Relaxed surfaces of Mn2Co4GaGe (R-3m)

Miller indices refer to the conventional cell with roughly a = 4.1 Å, c = 19.8 Å. A slab's termination, or an adsorbate's site, needn't be the most stable one. Unless it was free, the lattice is the bulk crystal's, which may come from another functional.

A (11-20) slab with N added as an adsorbate (20 Co, 5 Ga, 5 Ge, 10 Mn and 1 N atoms, net moment 46.8 μB), relaxed in RPBE with the first 24 atoms held:
41
Lattice="7.0698 0 0 -2.3572 6.6662 0 0 0 22.4445" pbc="T T F"
Ga 0 0 5.796
Mn 4.736 1.669 5.856
Co 0.077 2.476 5.944
Ge 2.356 3.333 5.859
Co 4.635 4.19 5.944
Mn -0.023 4.997 5.856
Co 2.331 0.881 5.989
Co 2.382 5.785 5.989
Ge 3.535 0 7.931
Co 5.877 0.819 7.922
Mn 1.149 1.665 7.944
Co 3.513 2.492 7.946
Ga -1.179 3.333 7.913
Co 1.2 4.174 7.946
Mn 3.564 5.001 7.944
Co -1.164 5.847 7.922
Ga 0 0 9.972
Co 2.382 0.84 9.972
Mn 4.746 1.669 9.972
Co 0.013 2.518 9.972
Ge 2.356 3.333 9.972
Co 4.699 4.148 9.972
Mn -0.033 4.997 9.972
Co 2.33 5.826 9.972
Ge 3.535 0 11.998
Co 5.881 0.845 12.049
Mn 1.181 1.64 11.996
Co 3.532 2.505 12.021
Ga -1.179 3.333 11.985
Co 1.18 4.16 12.021
Mn 3.531 5.026 11.996
Co -1.169 5.82 12.049
Co 2.392 0.83 13.947
Co 2.319 5.834 13.947
Co 0.197 2.397 14.06
Ge 2.356 3.332 14.091
Co 4.514 4.268 14.059
Mn 4.77 1.721 14.163
Mn -0.058 4.943 14.164
Ga -2.357 6.665 14.155
N -1.179 3.333 14.681

A (11-20) slab with N added as an adsorbate (20 Co, 5 Ga, 5 Ge, 10 Mn and 1 N atoms, net moment 47.8 μB), relaxed in RPBE with the first 24 atoms held:
41
Lattice="7.0698 0 0 -2.3572 6.6662 0 0 0 22.4445" pbc="T T F"
Ga 0 0 5.796
Mn 4.736 1.669 5.856
Co 0.077 2.476 5.944
Ge 2.356 3.333 5.859
Co 4.635 4.19 5.944
Mn -0.023 4.997 5.856
Co 2.331 0.881 5.989
Co 2.382 5.785 5.989
Ge 3.535 0 7.931
Co 5.877 0.819 7.922
Mn 1.149 1.665 7.944
Co 3.513 2.492 7.946
Ga -1.179 3.333 7.913
Co 1.2 4.174 7.946
Mn 3.564 5.001 7.944
Co -1.164 5.847 7.922
Ga 0 0 9.972
Co 2.382 0.84 9.972
Mn 4.746 1.669 9.972
Co 0.013 2.518 9.972
Ge 2.356 3.333 9.972
Co 4.699 4.148 9.972
Mn -0.033 4.997 9.972
Co 2.33 5.826 9.972
Ge 3.538 0.003 11.939
Co 5.858 0.817 12.043
Mn 1.133 1.669 11.995
Co 3.512 2.475 12.019
Ga 5.89 3.331 12.038
Co 1.192 4.189 12.039
Mn 3.574 4.991 11.994
Co -1.142 5.842 12.064
Co 2.362 0.833 14.001
Co 0.09 2.511 14.016
Co 4.66 4.215 14.014
Co 2.323 5.799 14.006
Ga 7.036 0.023 14.128
Ge 2.394 3.307 14.073
Mn 4.761 1.705 14.168
Mn -0.039 4.988 14.171
N 0.908 6.306 14.999

A (11-20) slab (20 Co, 5 Ga, 5 Ge and 10 Mn atoms, net moment 48.7 μB), relaxed in RPBE with the first 24 atoms held:
40
Lattice="7.0698 0 0 -2.3572 6.6662 0 0 0 22.4445" pbc="T T F"
Ga 0 0 5.796
Mn 4.736 1.669 5.856
Co 0.077 2.476 5.944
Ge 2.356 3.333 5.859
Co 4.635 4.19 5.944
Mn -0.023 4.997 5.856
Co 2.331 0.881 5.989
Co 2.382 5.785 5.989
Ge 3.535 0 7.931
Co 5.877 0.819 7.922
Mn 1.149 1.665 7.944
Co 3.513 2.492 7.946
Ga -1.179 3.333 7.913
Co 1.2 4.174 7.946
Mn 3.564 5.001 7.944
Co -1.164 5.847 7.922
Ga 0 0 9.972
Co 2.382 0.84 9.972
Mn 4.746 1.669 9.972
Co 0.013 2.518 9.972
Ge 2.356 3.333 9.972
Co 4.699 4.148 9.972
Mn -0.033 4.997 9.972
Co 2.33 5.826 9.972
Ge 3.535 0 12.014
Co 5.877 0.821 12.024
Mn 1.15 1.664 12.002
Co 3.514 2.493 12
Ga -1.179 3.333 12.033
Co 1.199 4.173 12
Mn 3.563 5.001 12.002
Co -1.165 5.845 12.024
Co 2.333 0.879 13.958
Co 0.078 2.474 14
Co 4.633 4.19 14
Co 2.379 5.785 13.958
Mn 4.735 1.667 14.09
Ge 2.356 3.332 14.09
Mn -0.024 4.997 14.091
Ga -2.357 6.665 14.149
